Relaxed point defects in HgMgSe2 (I-42d)

Each is one defect in a periodic cell, named by the atoms that it adds and removes. Nearby atoms may have rearranged, and its site needn't be the most stable one. Unless it was free, the lattice is the bulk crystal's, which may come from another functional.

One Hg vacancy (Hg15Mg16Se32), relaxed in r2SCAN+rVV10:
63
Lattice="-12.0206 0 0 0 -12.0206 0 18.0309 18.0309 12.1475" pbc="T T T"
Mg -2.976 -2.929 0.037
Hg -5.841 -0.048 0.009
Mg -8.969 -2.832 0.174
Se -10.407 0.873 0.883
Se -1.52 -1.317 1.319
Se -1.537 -7.414 1.383
Se -4.425 -4.558 1.432
Se -7.744 -7.591 1.478
Se -4.364 1.554 1.543
Se 1.588 -4.365 1.636
Se -7.341 -1.549 1.616
Mg 3.022 -0.113 2.882
Mg -3.016 -6.015 2.97
Mg 2.966 -6.009 3.027
Hg -0.401 -2.904 2.969
Mg -2.985 -0.093 2.957
Hg -6.082 2.959 2.981
Hg -5.849 -3.148 3.158
Hg -0.508 3.237 3.281
Se 1.45 -1.435 4.427
Se 4.405 1.387 4.491
Se 1.453 4.537 4.523
Se -4.538 4.581 4.479
Se -1.545 -4.656 4.579
Se 4.517 -4.657 4.574
Se -4.439 -1.436 4.609
Se -1.572 1.336 4.625
Hg 2.989 -2.933 5.956
Mg 5.981 -0.006 6.002
Mg 0.108 -0.005 6.053
Hg 2.995 3.004 6.1
Hg 8.93 3.061 6.089
Mg -0.003 5.983 6.099
Mg 6.047 5.973 6.089
Hg 8.976 8.919 6.184
Se 1.449 7.528 7.511
Se 10.634 10.542 7.54
Se 1.429 1.491 7.644
Se 7.396 1.481 7.593
Se 10.528 4.524 7.642
Se 4.503 4.603 7.597
Se 4.58 10.531 7.559
Se 7.423 7.428 7.695
Mg 5.64 2.781 8.846
Mg 12.13 9.088 9.017
Mg 11.983 2.999 9.12
Mg 5.875 8.945 9.118
Hg 9.066 11.976 9.117
Hg 3.069 12.02 9.195
Hg 9.089 6.02 9.34
Hg 3.009 6.303 9.284
Se 13.576 4.394 10.541
Se 10.777 7.637 10.594
Se 7.542 10.336 10.556
Se 13.509 10.483 10.661
Se 4.586 13.584 10.748
Se 10.382 13.708 10.656
Se 4.653 7.522 10.801
Se 7.567 5.142 11.366
Mg 9.061 8.83 12.009
Mg 15.079 8.995 12.076
Hg 11.864 12.016 12.137
Hg 6.396 12.061 12.146
